Relaxed surfaces of Ag2CuGeSe4 (I-42m)

Miller indices refer to the conventional cell with roughly a = 5.6 Å, c = 11.9 Å. A slab's termination, or an adsorbate's site, needn't be the most stable one. Unless it was free, the lattice is the bulk crystal's, which may come from another functional.

A (001) slab (6 Ag, 3 Cu, 3 Ge and 12 Se atoms), relaxed in r2SCAN+rVV10:
24
Lattice="5.5044 0 0 0 5.5044 0 0 0 33.0248" pbc="T T F"
Ag 0 2.752 8.318
Se 3.806 1.142 8.903
Se 1.698 4.362 8.903
Cu 0 0 10.193
Ge 2.752 2.752 10.326
Se 1.289 1.406 11.696
Se 4.215 4.098 11.696
Ag 2.752 0 13.302
Ag 0 2.752 13.488
Se 4.095 1.352 15.128
Se 1.409 4.153 15.128
Ge 0 0 16.512
Cu 2.752 2.752 16.512
Se 1.409 1.352 17.897
Se 4.095 4.153 17.897
Ag 0 2.752 19.536
Ag 2.752 0 19.722
Se 4.215 1.406 21.329
Se 1.289 4.098 21.329
Ge 2.752 2.752 22.699
Cu 0 0 22.832
Se 1.698 1.142 24.122
Se 3.806 4.362 24.122
Ag 0 2.752 24.707

A (102) slab (12 Ag, 6 Cu, 6 Ge and 24 Se atoms), relaxed in r2SCAN+rVV10:
48
Lattice="5.5044 0 0 0 16.5941 0 0 0 24.9275" pbc="T T F"
Se 1.622 3.974 6.802
Se 1.929 12.377 6.929
Se 1.161 0.282 7.215
Se 1.271 8.408 7.419
Ge 2.411 2.099 7.855
Ag 2.362 6.132 7.916
Cu 2.41 10.395 7.878
Ag 2.189 14.659 7.893
Ag 0.225 4.275 9.016
Ag 0.425 12.504 8.991
Se 4.179 2.099 9.338
Se 4.243 10.462 9.331
Cu 5.495 16.591 9.341
Ge 0.019 8.426 9.408
Se 4.208 14.605 9.504
Se 4.26 6.4 9.595
Se 1.438 0.144 11.25
Se 1.45 8.491 11.335
Cu 2.749 6.474 11.447
Ge 2.775 14.758 11.444
Se 1.323 4.563 11.476
Ag 2.778 10.744 11.46
Se 1.293 12.865 11.473
Ag 2.747 2.395 11.564
Ag 5.499 0.425 13.363
Ge 0.023 4.655 13.483
Se 4.045 6.548 13.455
Ag 0.025 8.67 13.467
Cu 5.501 12.94 13.48
Se 4.075 14.851 13.452
Se 4.202 10.923 13.592
Se 4.19 2.675 13.678
Se 1.508 13.013 15.332
Se 1.456 4.809 15.423
Ge 2.771 10.988 15.52
Se 1.427 0.721 15.589
Cu 2.743 2.823 15.587
Se 1.491 8.952 15.596
Ag 3.177 6.909 15.937
Ag 2.977 15.138 15.911
Ag 4.941 4.754 17.034
Cu 5.163 9.019 17.049
Ag 5.114 13.281 17.012
Ge 5.163 0.721 17.073
Se 4.023 11.005 17.509
Se 3.913 2.538 17.713
Se 4.681 7.037 17.999
Se 4.374 15.44 18.125

A (114) slab (10 Ag, 5 Cu, 5 Ge and 20 Se atoms), relaxed in r2SCAN+rVV10 with the first 16 atoms held:
40
Lattice="7.7844 0 0 3.8922 9.9569 0 0 0 25.3208" pbc="T T F"
Se 3.892 6.249 10.714
Se 7.784 6.262 10.704
Cu 3.892 3.871 10.84
Ge 7.784 3.871 10.84
Ag 5.838 7.328 12.054
Ag 9.73 7.328 12.054
Se 5.83 9.922 12.185
Se 9.738 9.922 12.185
Se 3.892 3.219 13.131
Se 7.784 3.207 13.141
Ge 3.892 0.828 13.267
Cu 7.784 0.828 13.267
Ag 1.946 4.285 14.481
Ag 5.838 4.285 14.481
Se 5.846 6.879 14.612
Se 9.722 6.879 14.612
Se 5.706 6.909 7.067
Se 9.863 6.909 7.067
Se 7.784 9.479 7.756
Ag 6.17 4.748 8.139
Ag 9.398 4.748 8.139
Cu 7.784 7.197 8.349
Ge 3.892 7.381 8.554
Se 3.892 9.703 8.821
Ag 2.466 0.06 9.703
Ag 5.319 0.06 9.703
Se 1.93 2.924 9.779
Se 5.855 2.924 9.779
Se 3.892 0.118 15.549
Se 7.784 0.206 15.523
Ge 3.892 7.761 15.724
Cu 7.784 7.536 15.887
Ag 1.979 1.772 16.056
Ag 5.806 1.772 16.056
Se 1.932 3.942 17.348
Se 5.852 3.942 17.348
Ge 7.784 5.341 17.297
Cu 3.892 5.208 17.467
Se 3.892 7.416 18.013
Se 7.784 7.378 18.267
